Relaxed structures: C2/m TaSb2(001) on R-3c Al2O3(01-12)

5 cells of TaSb2(001) on 4 of Al2O3(01-12), with [100] along [01-1-1]; the film is strained by +3.5% and −0.1% in the plane and −1.2% along its normal. The learned potential PET-MAD placed the film on the substrate, for up to three pairs of terminations. DFT then relaxed up to 6 Å on each side of the interface, with the rest of the substrate held and the rest of the film rigid, and the same atoms of each slab alone.

The interface (80 Al, 120 O, 40 Sb and 20 Ta atoms), relaxed in r2SCAN+rVV10:
260
Lattice="0 10.229 0 -9.4981 -5.1145 0 0 0 44.8" pbc="T T F"
O -5.515 -1.54 7.223
O -6.357 1.017 7.221
O -1.608 1.017 7.221
O -5.515 3.574 7.223
O -0.766 3.575 7.223
O -6.357 6.132 7.221
O -1.608 6.132 7.221
O -0.766 8.689 7.223
Al -6.988 -2.434 7.63
Al -4.884 0.123 7.63
Al -0.135 0.123 7.63
Al -6.988 2.68 7.63
Al -2.239 2.68 7.63
Al -4.884 5.237 7.63
Al -0.135 5.237 7.63
Al -2.239 7.795 7.63
O -8.568 -3.517 8.136
O -8.053 -0.961 8.136
O -3.304 -0.961 8.136
O -8.568 1.597 8.136
O -3.819 1.597 8.136
O -8.053 4.154 8.136
O -3.304 4.154 8.136
O -3.819 6.712 8.136
Al -9.48 -2.083 8.912
Al -4.731 -2.083 8.912
Al -7.141 0.474 8.911
Al -2.392 0.474 8.911
Al -9.48 3.032 8.912
Al -4.731 3.032 8.912
Al -7.141 5.589 8.911
Al -2.392 5.589 8.911
O -6.388 -2.823 9.361
O -5.484 -0.265 9.361
O -0.735 -0.265 9.361
O -6.388 2.291 9.361
O -1.639 2.291 9.361
O -5.484 4.849 9.361
O -0.735 4.849 9.361
O -1.639 7.406 9.361
O -8.762 -1.997 10.638
O -4.013 -1.997 10.638
O -7.86 0.562 10.637
O -3.111 0.562 10.637
O -8.762 3.118 10.638
O -4.013 3.118 10.638
O -7.86 5.676 10.637
O -3.111 5.676 10.637
Al -7.122 -2.767 11.023
Al -4.75 -0.209 11.024
Al -7.122 2.348 11.023
Al -2.373 2.348 11.023
Al -4.75 4.905 11.024
Al -0.001 4.905 11.024
Al -2.373 7.463 11.023
Al -0.001 10.02 11.024
O -6.203 -1.324 11.731
O -5.669 1.233 11.731
O -0.92 1.233 11.731
O -6.203 3.791 11.731
O -1.454 3.791 11.731
O -5.669 6.348 11.731
O -0.92 6.348 11.731
O -1.454 8.905 11.731
Al -4.749 -2.439 12.439
Al -7.124 0.119 12.439
Al -2.375 0.119 12.439
Al -4.749 2.676 12.439
Al 0 2.676 12.439
Al -7.124 5.233 12.439
Al -2.375 5.233 12.439
Al 0 7.79 12.439
O -7.851 -3.206 12.794
O -8.771 -0.649 12.794
O -4.022 -0.649 12.794
O -7.851 1.909 12.794
O -3.102 1.909 12.794
O -8.771 4.466 12.794
O -4.022 4.466 12.794
O -3.102 7.023 12.794
O -5.476 -2.352 14.14
O -6.396 0.206 14.14
O -1.647 0.206 14.14
O -5.476 2.763 14.14
O -0.727 2.763 14.14
O -6.396 5.32 14.14
O -1.647 5.32 14.14
O -0.727 7.878 14.14
Al -7.124 -3.119 14.495
Al -4.749 -0.561 14.495
Al -7.124 1.996 14.495
Al -2.375 1.996 14.495
Al -4.749 4.553 14.495
Al 0 4.553 14.495
Al -2.375 7.11 14.495
Al 0 9.668 14.495
O -8.578 -4.234 15.203
O -8.044 -1.676 15.203
O -3.295 -1.676 15.203
O -8.578 0.881 15.203
O -3.829 0.881 15.203
O -8.044 3.438 15.203
O -3.295 3.438 15.203
O -3.829 5.995 15.203
Al -7.124 -0.234 15.911
Al -2.375 -0.234 15.911
Al -4.749 2.323 15.911
Al 0 2.323 15.911
Al -7.124 4.881 15.911
Al -2.375 4.881 15.911
Al -4.749 7.438 15.911
Al 0 7.438 15.911
O -5.476 -1.001 16.266
O -6.396 1.556 16.266
O -1.647 1.556 16.266
O -5.476 4.113 16.266
O -0.727 4.114 16.266
O -6.396 6.671 16.266
O -1.647 6.671 16.266
O -0.727 9.228 16.266
O -8.771 -2.704 17.611
O -7.851 -0.147 17.611
O -3.102 -0.147 17.611
O -8.771 2.411 17.611
O -4.022 2.411 17.611
O -7.851 4.968 17.611
O -3.102 4.968 17.611
O -4.022 7.525 17.611
Al -7.124 -3.471 17.967
Al -4.749 -0.914 17.967
Al -7.124 1.643 17.967
Al -2.375 1.643 17.967
Al -4.749 4.201 17.967
Al 0 4.201 17.967
Al -2.375 6.758 17.967
Al 0 9.315 17.967
O -6.202 -2.031 18.658
O -5.672 0.531 18.671
O -0.917 0.52 18.684
O -6.209 3.087 18.657
O -1.46 3.084 18.655
O -5.667 5.644 18.677
O -0.921 5.65 18.676
O -1.451 8.198 18.684
Al -9.494 -3.141 19.368
Al -7.125 -0.596 19.377
Al -2.374 -0.592 19.404
Al -4.75 1.975 19.379
Al -7.108 4.528 19.383
Al -2.382 4.524 19.383
Al -4.749 7.091 19.386
Al -0.015 7.083 19.395
O -7.851 -3.913 19.75
O -8.778 -1.348 19.731
O -8.751 3.749 19.744
O -4.027 3.764 19.735
O -4.015 -1.357 19.762
O -7.87 1.216 19.766
O -3.101 1.194 19.761
O -3.107 6.329 19.76
O -6.415 -0.558 21.035
O -5.501 2.078 21.049
O -0.733 2.066 21.039
O -1.673 4.593 21.047
O -1.634 -0.567 21.106
O -6.419 4.579 21.084
O -5.466 7.175 21.08
O -0.729 7.217 21.14
Al -9.459 3.848 21.405
Al -4.772 3.835 21.446
Al -0.051 3.848 21.423
Al -4.771 -1.273 21.465
Al -7.149 1.323 21.459
Al -2.374 1.321 21.466
Al -7.113 6.396 21.458
Al -2.403 6.386 21.482
O -8.091 -2.393 22.169
O -8.633 0.15 22.19
O -3.837 0.155 22.196
O -3.337 2.728 22.165
O -8.595 5.259 22.179
O -3.886 5.278 22.186
O -8.127 2.76 22.348
O -3.338 7.849 22.3
Al -7.15 -0.861 22.818
Al -4.819 1.591 22.831
Al -0.015 1.612 22.775
Al -2.34 -0.823 22.907
Al -4.826 6.732 22.86
Al -0.121 6.655 22.919
O -6.387 0.795 23.01
Al -2.45 4.217 22.961
Al -7.084 4.263 22.982
O -1.576 0.832 23.104
O -6.411 5.949 23.149
O -1.71 5.897 23.113
O -0.786 3.334 23.218
O -5.612 -1.794 23.281
O -5.484 3.362 23.273
O -0.879 8.396 23.65
Ta -6.488 -2.085 25.212
Ta -8.753 3.003 25.15
Ta -1.105 3.043 25.202
Ta -4.531 3.067 25.214
Ta -2.548 8.088 25.326
Sb -8.509 -4.208 25.547
Sb -2.89 0.804 25.618
Sb -6.617 0.9 25.633
Sb -4.486 5.967 25.626
Sb -0.806 5.837 25.785
Sb -8.436 -1.397 27.212
Sb -4.622 -1.341 27.24
Sb -6.586 3.738 27.152
Sb -2.768 3.71 27.407
Sb -0.812 8.879 27.386
Ta -6.521 6.658 27.746
Ta -8.456 1.561 27.811
Ta -4.678 1.585 27.793
Ta -0.857 1.557 27.796
Ta -2.713 6.709 27.796
Sb -8.45 -4.428 29.763
Sb -6.55 0.687 29.763
Sb -2.751 0.687 29.763
Sb -4.65 5.801 29.763
Sb -0.851 5.801 29.763
Sb -6.55 -2.065 30.287
Sb -8.45 3.049 30.287
Sb -4.651 3.049 30.287
Sb -0.851 3.049 30.287
Sb -2.751 8.164 30.287
Ta -8.45 -2.949 32.236
Ta -6.55 2.166 32.236
Ta -2.751 2.166 32.236
Ta -4.65 7.281 32.236
Ta -0.851 7.281 32.236
Sb -8.45 -0.014 32.784
Sb -4.651 -0.014 32.784
Sb -0.851 -0.014 32.784
Sb -6.55 5.1 32.784
Sb -2.751 5.1 32.784
Sb -6.548 -2.244 34.403
Sb -8.448 2.87 34.403
Sb -4.648 2.87 34.403
Sb -0.849 2.87 34.403
Sb -2.749 7.985 34.403
Ta -8.448 -4.435 34.895
Ta -6.548 0.679 34.895
Ta -2.749 0.679 34.895
Ta -4.649 5.794 34.895
Ta -0.85 5.794 34.895
Sb -8.45 -0.29 36.909
Sb -4.651 -0.29 36.909
Sb -0.852 -0.29 36.909
Sb -6.551 4.825 36.909
Sb -2.752 4.825 36.909
Sb -8.447 -3.29 37.561
Sb -6.547 1.825 37.561
Sb -2.748 1.825 37.561
Sb -4.647 6.939 37.561
Sb -0.848 6.939 37.561

The strained slab of C2/m TaSb2(001) alone (40 Sb and 20 Ta atoms), relaxed in r2SCAN+rVV10:
60
Lattice="0 10.229 0 -9.4981 -5.1145 0 0 0 25.6" pbc="T T F"
Sb -8.496 -4.351 6.657
Sb -6.596 0.764 6.657
Sb -2.797 0.764 6.657
Sb -4.697 5.878 6.657
Sb -0.897 5.879 6.657
Ta -6.594 -2.255 6.752
Ta -8.494 2.86 6.752
Ta -4.695 2.86 6.752
Ta -0.895 2.86 6.752
Ta -2.795 7.974 6.752
Sb -8.492 -1.369 8.617
Sb -4.693 -1.369 8.617
Sb -6.592 3.745 8.617
Sb -2.793 3.745 8.617
Sb -0.893 8.86 8.617
Ta -8.492 1.555 9.076
Ta -4.692 1.555 9.076
Ta -0.893 1.555 9.076
Ta -6.592 6.67 9.076
Ta -2.793 6.67 9.076
Sb -8.491 -4.462 11.079
Sb -6.591 0.652 11.079
Sb -2.792 0.652 11.079
Sb -4.691 5.767 11.079
Sb -0.892 5.767 11.079
Sb -6.592 -2.1 11.603
Sb -8.491 3.014 11.603
Sb -4.692 3.014 11.603
Sb -0.893 3.014 11.603
Sb -2.792 8.129 11.603
Ta -8.491 -2.983 13.552
Ta -6.591 2.131 13.552
Ta -2.792 2.131 13.552
Ta -4.691 7.246 13.552
Ta -0.892 7.246 13.552
Sb -8.491 -0.049 14.1
Sb -4.692 -0.049 14.1
Sb -0.892 -0.049 14.1
Sb -6.591 5.065 14.1
Sb -2.792 5.065 14.1
Sb -6.589 -2.279 15.719
Sb -8.489 2.836 15.719
Sb -4.689 2.836 15.719
Sb -0.89 2.836 15.719
Sb -2.79 7.95 15.719
Ta -8.489 -4.47 16.211
Ta -6.59 0.644 16.211
Ta -2.791 0.644 16.211
Ta -4.69 5.759 16.211
Ta -0.891 5.759 16.211
Sb -8.492 -0.325 18.225
Sb -4.692 -0.325 18.225
Sb -0.893 -0.325 18.225
Sb -6.592 4.79 18.225
Sb -2.793 4.79 18.225
Sb -8.488 -3.325 18.878
Sb -6.588 1.79 18.878
Sb -2.789 1.79 18.878
Sb -4.689 6.904 18.878
Sb -0.889 6.904 18.878

The interface (80 Al, 120 O, 40 Sb and 20 Ta atoms), relaxed in r2SCAN+rVV10:
260
Lattice="0 10.229 0 -9.4981 -5.1145 0 0 0 44.8" pbc="T T F"
O -5.515 -1.54 6.532
O -6.357 1.017 6.53
O -1.608 1.017 6.53
O -5.515 3.574 6.532
O -0.766 3.575 6.532
O -6.357 6.132 6.53
O -1.608 6.132 6.53
O -0.766 8.689 6.532
Al -6.988 -2.434 6.939
Al -4.884 0.123 6.939
Al -0.135 0.123 6.939
Al -6.988 2.68 6.939
Al -2.239 2.68 6.939
Al -4.884 5.237 6.939
Al -0.135 5.237 6.939
Al -2.239 7.795 6.939
O -8.568 -3.517 7.445
O -8.053 -0.961 7.445
O -3.304 -0.961 7.445
O -8.568 1.597 7.445
O -3.819 1.597 7.445
O -8.053 4.154 7.445
O -3.304 4.154 7.445
O -3.819 6.712 7.445
Al -9.48 -2.083 8.221
Al -4.731 -2.083 8.221
Al -7.141 0.474 8.22
Al -2.392 0.474 8.22
Al -9.48 3.032 8.221
Al -4.731 3.032 8.221
Al -7.141 5.589 8.22
Al -2.392 5.589 8.22
O -6.388 -2.823 8.669
O -5.484 -0.265 8.67
O -0.735 -0.265 8.67
O -6.388 2.291 8.669
O -1.639 2.291 8.669
O -5.484 4.849 8.67
O -0.735 4.849 8.67
O -1.639 7.406 8.669
O -8.762 -1.997 9.946
O -4.013 -1.997 9.946
O -7.86 0.562 9.946
O -3.111 0.562 9.946
O -8.762 3.118 9.946
O -4.013 3.118 9.946
O -7.86 5.676 9.946
O -3.111 5.676 9.946
Al -7.122 -2.767 10.332
Al -4.75 -0.209 10.333
Al -7.122 2.348 10.332
Al -2.373 2.348 10.332
Al -4.75 4.905 10.333
Al -0.001 4.905 10.333
Al -2.373 7.463 10.332
Al -0.001 10.02 10.333
O -6.203 -1.324 11.04
O -5.669 1.233 11.04
O -0.92 1.233 11.04
O -6.203 3.791 11.04
O -1.454 3.791 11.04
O -5.669 6.348 11.04
O -0.92 6.348 11.04
O -1.454 8.905 11.04
Al -4.749 -2.439 11.748
Al -7.124 0.119 11.748
Al -2.375 0.119 11.748
Al -4.749 2.676 11.748
Al 0 2.676 11.748
Al -7.124 5.233 11.748
Al -2.375 5.233 11.748
Al 0 7.79 11.748
O -7.851 -3.206 12.103
O -8.771 -0.649 12.103
O -4.022 -0.649 12.103
O -7.851 1.909 12.103
O -3.102 1.909 12.103
O -8.771 4.466 12.103
O -4.022 4.466 12.103
O -3.102 7.023 12.103
O -5.476 -2.352 13.448
O -6.396 0.206 13.448
O -1.647 0.206 13.448
O -5.476 2.763 13.448
O -0.727 2.763 13.448
O -6.396 5.32 13.448
O -1.647 5.32 13.448
O -0.727 7.878 13.448
Al -7.124 -3.119 13.803
Al -4.749 -0.561 13.803
Al -7.124 1.996 13.803
Al -2.375 1.996 13.803
Al -4.749 4.553 13.803
Al 0 4.553 13.803
Al -2.375 7.11 13.803
Al 0 9.668 13.803
O -8.578 -4.234 14.511
O -8.044 -1.676 14.511
O -3.295 -1.676 14.511
O -8.578 0.881 14.511
O -3.829 0.881 14.511
O -8.044 3.438 14.511
O -3.295 3.438 14.511
O -3.829 5.995 14.511
Al -7.124 -0.234 15.219
Al -2.375 -0.234 15.219
Al -4.749 2.323 15.219
Al 0 2.323 15.219
Al -7.124 4.881 15.219
Al -2.375 4.881 15.219
Al -4.749 7.438 15.219
Al 0 7.438 15.219
O -5.476 -1.001 15.575
O -6.396 1.556 15.575
O -1.647 1.556 15.575
O -5.476 4.113 15.575
O -0.727 4.114 15.575
O -6.396 6.671 15.575
O -1.647 6.671 15.575
O -0.727 9.228 15.575
O -8.771 -2.704 16.92
O -7.851 -0.147 16.92
O -3.102 -0.147 16.92
O -8.771 2.411 16.92
O -4.022 2.411 16.92
O -7.851 4.968 16.92
O -3.102 4.968 16.92
O -4.022 7.525 16.92
Al -7.124 -3.471 17.275
Al -4.749 -0.914 17.275
Al -7.124 1.643 17.275
Al -2.375 1.643 17.275
Al -4.749 4.201 17.275
Al 0 4.201 17.275
Al -2.375 6.758 17.275
Al 0 9.315 17.275
O -6.204 -2.03 17.974
O -5.673 0.526 17.97
O -0.92 0.527 17.973
O -6.205 3.084 17.965
O -1.456 3.084 17.974
O -5.669 5.643 17.972
O -0.922 5.643 17.974
O -1.455 8.199 17.97
Al -9.496 -3.146 18.688
Al -7.13 -0.592 18.684
Al -2.377 -0.588 18.68
Al -4.748 1.966 18.676
Al -7.12 4.527 18.681
Al -2.375 4.526 18.692
Al -4.75 7.082 18.686
Al -0.006 7.083 18.68
O -7.855 -3.914 19.071
O -8.772 -1.355 19.072
O -4.017 -1.356 19.069
O -7.866 1.2 19.073
O -3.104 1.2 19.073
O -8.765 3.756 19.063
O -4.021 3.758 19.067
O -3.11 6.317 19.074
O -5.495 2.013 20.331
O -6.405 4.573 20.35
O -6.398 -0.53 20.357
O -1.64 -0.544 20.351
O -0.718 2.019 20.362
O -1.655 4.591 20.366
O -5.476 7.151 20.362
O -0.746 7.161 20.359
Al -7.139 -3.831 20.794
Al -4.752 -1.291 20.782
Al -7.146 1.289 20.786
Al -2.367 1.31 20.788
Al -0.011 3.817 20.799
Al -9.476 3.855 20.767
Al -4.744 3.851 20.781
Al -2.402 6.385 20.8
O -8.051 -2.382 21.547
O -3.836 0.152 21.547
O -3.312 2.714 21.539
O -8.575 0.159 21.564
O -8.085 2.715 21.558
O -8.588 5.265 21.559
O -3.826 5.282 21.558
O -3.315 7.84 21.565
Al -4.873 1.631 22.043
Al -7.023 -0.905 22.09
Al -2.298 -0.9 22.053
Al -7.025 4.204 22.128
Al -4.863 6.736 22.131
Al -0.123 6.732 22.056
Al -0.103 1.628 22.174
Al -2.283 4.211 22.163
O -5.504 3.301 22.438
O -6.381 5.877 22.448
O -5.531 -1.788 22.505
O -6.368 0.769 22.493
O -1.636 0.752 22.473
O -0.771 3.321 22.472
O -1.608 5.89 22.494
O -0.8 8.413 22.535
Sb -8.82 -2.914 24.908
Sb -6.954 3.45 24.923
Sb -3.04 3.585 24.931
Sb -1.255 8.841 24.94
Sb -5.039 7.281 24.971
Ta -6.992 -1.984 26.734
Ta -5.074 3.188 26.85
Ta -1.109 3.22 26.844
Ta -3.249 8.374 26.848
Ta -8.921 3.184 26.889
Sb -8.831 0.296 27.245
Sb -5.096 0.301 27.191
Sb -6.993 5.431 27.233
Sb -3.155 5.466 27.21
Sb -1.292 0.356 27.33
Sb -8.782 -2.62 28.936
Sb -5.116 -2.616 28.907
Sb -6.97 2.484 28.944
Sb -3.129 2.499 28.904
Sb -1.325 7.595 28.935
Ta -5.073 4.626 29.339
Ta -6.948 -0.418 29.399
Ta -3.22 -0.449 29.394
Ta -8.866 4.63 29.357
Ta -1.235 4.654 29.392
Sb -8.867 0.441 31.361
Sb -5.068 0.44 31.361
Sb -1.269 0.44 31.361
Sb -6.968 5.555 31.361
Sb -3.168 5.555 31.361
Sb -6.968 -1.922 31.885
Sb -8.868 3.193 31.885
Sb -5.068 3.193 31.885
Sb -1.269 3.193 31.885
Sb -3.169 8.307 31.885
Ta -8.868 -1.057 33.844
Ta -5.069 -1.057 33.844
Ta -6.968 4.058 33.844
Ta -3.169 4.058 33.844
Ta -1.269 9.172 33.844
Sb -8.867 -3.961 34.289
Sb -6.968 1.153 34.289
Sb -3.168 1.153 34.289
Sb -5.068 6.268 34.289
Sb -1.269 6.268 34.289
Sb -6.968 -1.843 36.051
Sb -8.868 3.272 36.051
Sb -5.068 3.272 36.051
Sb -1.269 3.272 36.051
Sb -3.169 8.386 36.051
Ta -8.867 0.42 36.339
Ta -5.068 0.42 36.339
Ta -1.269 0.42 36.339
Ta -6.968 5.534 36.339
Ta -3.168 5.534 36.339
Sb -6.966 0.078 38.325
Sb -3.167 0.078 38.325
Sb -8.865 5.193 38.325
Sb -5.066 5.193 38.325
Sb -1.267 5.193 38.325

The strained slab of C2/m TaSb2(001) alone (40 Sb and 20 Ta atoms), relaxed in r2SCAN+rVV10:
60
Lattice="0 10.229 0 -9.4981 -5.1145 0 0 0 26.88" pbc="T T F"
Sb -9.134 -1.481 6.746
Sb -5.045 -1.479 6.74
Sb -3.321 2.08 6.791
Sb -7.079 3.645 6.772
Sb -1.343 7.186 6.789
Ta -7.079 -1.83 8.641
Ta -9.122 3.223 8.621
Ta -5.038 3.224 8.63
Ta -3.127 8.274 8.635
Ta -1.545 3.164 8.652
Sb -7.081 5.508 9.019
Sb -1.393 0.302 9.111
Sb -9.019 0.36 9.052
Sb -5.14 0.361 9.057
Sb -3.27 5.42 9.109
Sb -9.009 -2.616 10.712
Sb -5.153 -2.613 10.709
Sb -7.087 2.507 10.656
Sb -3.303 2.51 10.836
Sb -1.369 7.626 10.827
Ta -7.081 -0.485 11.152
Ta -3.268 -0.447 11.207
Ta -8.982 4.673 11.196
Ta -5.182 4.678 11.195
Ta -1.399 4.666 11.203
Sb -8.984 0.45 13.174
Sb -5.185 0.45 13.174
Sb -1.386 0.45 13.174
Sb -7.085 5.564 13.174
Sb -3.285 5.564 13.174
Sb -7.085 -1.913 13.698
Sb -8.985 3.202 13.698
Sb -5.185 3.202 13.698
Sb -1.386 3.202 13.698
Sb -3.286 8.316 13.698
Ta -8.985 -1.047 15.657
Ta -5.186 -1.047 15.657
Ta -7.085 4.067 15.657
Ta -3.286 4.067 15.657
Ta -1.386 9.182 15.657
Sb -8.984 -3.952 16.102
Sb -7.085 1.162 16.102
Sb -3.285 1.162 16.102
Sb -5.185 6.277 16.102
Sb -1.386 6.277 16.102
Sb -7.085 -1.834 17.864
Sb -8.985 3.281 17.864
Sb -5.185 3.281 17.864
Sb -1.386 3.281 17.864
Sb -3.286 8.395 17.864
Ta -8.984 0.429 18.152
Ta -5.185 0.429 18.152
Ta -1.386 0.429 18.152
Ta -7.085 5.543 18.152
Ta -3.285 5.543 18.152
Sb -7.083 0.087 20.138
Sb -3.284 0.087 20.138
Sb -8.982 5.202 20.138
Sb -5.183 5.202 20.138
Sb -1.384 5.202 20.138

The interface (80 Al, 120 O, 40 Sb and 20 Ta atoms), relaxed in r2SCAN+rVV10:
260
Lattice="0 10.229 0 -9.4981 -5.1145 0 0 0 44.8" pbc="T T F"
O -5.515 -1.54 7.045
O -6.357 1.017 7.043
O -1.608 1.017 7.043
O -5.515 3.574 7.045
O -0.766 3.575 7.045
O -6.357 6.132 7.043
O -1.608 6.132 7.043
O -0.766 8.689 7.045
Al -6.988 -2.434 7.452
Al -4.884 0.123 7.452
Al -0.135 0.123 7.452
Al -6.988 2.68 7.452
Al -2.239 2.68 7.452
Al -4.884 5.237 7.452
Al -0.135 5.237 7.452
Al -2.239 7.795 7.452
O -8.568 -3.517 7.958
O -8.053 -0.961 7.958
O -3.304 -0.961 7.958
O -8.568 1.597 7.958
O -3.819 1.597 7.958
O -8.053 4.154 7.958
O -3.304 4.154 7.958
O -3.819 6.712 7.958
Al -9.48 -2.083 8.734
Al -4.731 -2.083 8.734
Al -7.141 0.474 8.733
Al -2.392 0.474 8.733
Al -9.48 3.032 8.734
Al -4.731 3.032 8.734
Al -7.141 5.589 8.733
Al -2.392 5.589 8.733
O -6.388 -2.823 9.182
O -5.484 -0.265 9.183
O -0.735 -0.265 9.183
O -6.388 2.291 9.182
O -1.639 2.291 9.182
O -5.484 4.849 9.183
O -0.735 4.849 9.183
O -1.639 7.406 9.182
O -8.762 -1.997 10.46
O -4.013 -1.997 10.46
O -7.86 0.562 10.459
O -3.111 0.562 10.459
O -8.762 3.118 10.46
O -4.013 3.118 10.46
O -7.86 5.676 10.459
O -3.111 5.676 10.459
Al -7.122 -2.767 10.845
Al -4.75 -0.209 10.846
Al -7.122 2.348 10.845
Al -2.373 2.348 10.845
Al -4.75 4.905 10.846
Al -0.001 4.905 10.846
Al -2.373 7.463 10.845
Al -0.001 10.02 10.846
O -6.203 -1.324 11.553
O -5.669 1.233 11.553
O -0.92 1.233 11.553
O -6.203 3.791 11.553
O -1.454 3.791 11.553
O -5.669 6.348 11.553
O -0.92 6.348 11.553
O -1.454 8.905 11.553
Al -4.749 -2.439 12.261
Al -7.124 0.119 12.261
Al -2.375 0.119 12.261
Al -4.749 2.676 12.261
Al 0 2.676 12.261
Al -7.124 5.233 12.261
Al -2.375 5.233 12.261
Al 0 7.79 12.261
O -7.851 -3.206 12.616
O -8.771 -0.649 12.616
O -4.022 -0.649 12.616
O -7.851 1.909 12.616
O -3.102 1.909 12.616
O -8.771 4.466 12.616
O -4.022 4.466 12.616
O -3.102 7.023 12.616
O -5.476 -2.352 13.961
O -6.396 0.206 13.961
O -1.647 0.206 13.961
O -5.476 2.763 13.961
O -0.727 2.763 13.961
O -6.396 5.32 13.961
O -1.647 5.32 13.961
O -0.727 7.878 13.961
Al -7.124 -3.119 14.317
Al -4.749 -0.561 14.317
Al -7.124 1.996 14.317
Al -2.375 1.996 14.317
Al -4.749 4.553 14.317
Al 0 4.553 14.317
Al -2.375 7.11 14.317
Al 0 9.668 14.317
O -8.578 -4.234 15.025
O -8.044 -1.676 15.025
O -3.295 -1.676 15.025
O -8.578 0.881 15.025
O -3.829 0.881 15.025
O -8.044 3.438 15.025
O -3.295 3.438 15.025
O -3.829 5.995 15.025
Al -7.124 -0.234 15.733
Al -2.375 -0.234 15.733
Al -4.749 2.323 15.733
Al 0 2.323 15.733
Al -7.124 4.881 15.733
Al -2.375 4.881 15.733
Al -4.749 7.438 15.733
Al 0 7.438 15.733
O -5.476 -1.001 16.088
O -6.396 1.556 16.088
O -1.647 1.556 16.088
O -5.476 4.113 16.088
O -0.727 4.114 16.088
O -6.396 6.671 16.088
O -1.647 6.671 16.088
O -0.727 9.228 16.088
O -8.771 -2.704 17.433
O -7.851 -0.147 17.433
O -3.102 -0.147 17.433
O -8.771 2.411 17.433
O -4.022 2.411 17.433
O -7.851 4.968 17.433
O -3.102 4.968 17.433
O -4.022 7.525 17.433
Al -7.124 -3.471 17.788
Al -4.749 -0.914 17.788
Al -7.124 1.643 17.788
Al -2.375 1.643 17.788
Al -4.749 4.201 17.788
Al 0 4.201 17.788
Al -2.375 6.758 17.788
Al 0 9.315 17.788
O -6.204 -2.03 18.483
O -5.669 0.527 18.482
O -0.92 0.527 18.482
O -6.203 3.083 18.481
O -1.454 3.084 18.482
O -5.67 5.643 18.479
O -0.92 5.643 18.479
O -1.455 8.199 18.48
Al -7.125 -0.59 19.197
Al -2.376 -0.589 19.193
Al -9.495 1.966 19.192
Al -4.747 1.966 19.199
Al -0.002 1.967 19.202
Al -7.124 4.525 19.19
Al -2.375 4.524 19.191
Al -4.752 7.082 19.199
O -7.857 -3.914 19.582
O -8.765 -1.358 19.586
O -4.017 -1.359 19.585
O -7.854 1.199 19.585
O -3.103 1.2 19.583
O -8.766 3.758 19.579
O -4.017 3.758 19.582
O -3.109 6.315 19.584
O -6.392 4.578 20.85
O -6.394 -0.533 20.866
O -1.645 -0.537 20.858
O -5.468 2.019 20.87
O -0.722 2.016 20.877
O -1.641 4.579 20.852
O -5.48 7.136 20.87
O -0.731 7.139 20.856
Al -7.144 -3.825 21.302
Al -9.484 -1.286 21.31
Al -4.74 -1.275 21.307
Al -7.115 1.28 21.305
Al -2.379 1.284 21.306
Al -9.49 3.845 21.295
Al -4.74 3.832 21.302
Al -2.388 6.4 21.299
O -8.052 -2.39 22.078
O -8.56 0.162 22.082
O -3.817 0.157 22.068
O -8.052 2.716 22.057
O -3.3 2.725 22.063
O -8.575 5.269 22.067
O -3.82 5.274 22.08
O -3.305 7.831 22.078
Al -7.006 -0.917 22.61
Al -2.259 -0.921 22.589
Al -4.843 1.643 22.644
Al -7.011 4.194 22.571
Al -2.256 4.197 22.579
Al -4.872 6.749 22.622
Al -0.108 6.755 22.584
Al -0.113 1.636 22.661
O -5.516 -1.799 22.992
O -6.342 0.749 23
O -1.624 0.743 22.998
O -5.522 3.321 22.982
O -0.773 3.324 22.985
O -6.381 5.861 22.977
O -1.6 5.862 22.968
O -0.768 8.422 22.99
Sb -9.291 -3.438 25.631
Sb -7.554 1.825 25.627
Sb -3.693 1.759 25.602
Sb -5.364 6.782 25.698
Sb -1.721 6.909 25.753
Sb -7.379 -1.336 26.229
Sb -1.769 3.808 26.28
Sb -3.574 -1.195 26.416
Sb -5.605 3.833 26.366
Sb -9.32 3.92 26.456
Ta -9.311 -2.235 28.225
Ta -5.514 -2.219 28.264
Ta -7.446 2.901 28.336
Ta -3.641 2.879 28.271
Ta -1.723 8.054 28.354
Sb -9.328 0.716 28.769
Sb -5.53 0.715 28.785
Sb -1.721 0.732 28.803
Sb -7.417 5.828 28.804
Sb -3.62 5.829 28.776
Sb -7.43 -1.523 30.385
Sb -3.637 -1.519 30.431
Sb -5.515 3.593 30.419
Sb -1.719 3.593 30.385
Sb -9.316 3.597 30.457
Ta -9.32 -3.696 30.942
Ta -7.42 1.419 30.942
Ta -3.621 1.419 30.942
Ta -5.521 6.534 30.942
Ta -1.721 6.534 30.942
Sb -9.32 0.535 32.891
Sb -5.521 0.535 32.891
Sb -1.722 0.535 32.891
Sb -7.421 5.649 32.891
Sb -3.621 5.649 32.891
Sb -9.321 -2.218 33.415
Sb -5.521 -2.217 33.415
Sb -7.421 2.897 33.415
Sb -3.622 2.897 33.415
Sb -1.722 8.012 33.415
Ta -7.421 -3.091 35.38
Ta -9.32 2.023 35.38
Ta -5.521 2.023 35.38
Ta -1.722 2.023 35.38
Ta -3.621 7.138 35.38
Sb -7.421 -0.206 35.828
Sb -3.622 -0.206 35.828
Sb -9.321 4.909 35.828
Sb -5.522 4.909 35.828
Sb -1.722 4.909 35.828
Ta -9.32 0.62 37.712
Ta -5.521 0.62 37.712
Ta -1.722 0.62 37.712
Ta -7.421 5.735 37.712
Ta -3.622 5.735 37.712
Sb -9.322 -2.378 37.771
Sb -5.522 -2.378 37.771
Sb -7.422 2.737 37.771
Sb -3.623 2.737 37.771
Sb -1.723 7.851 37.771
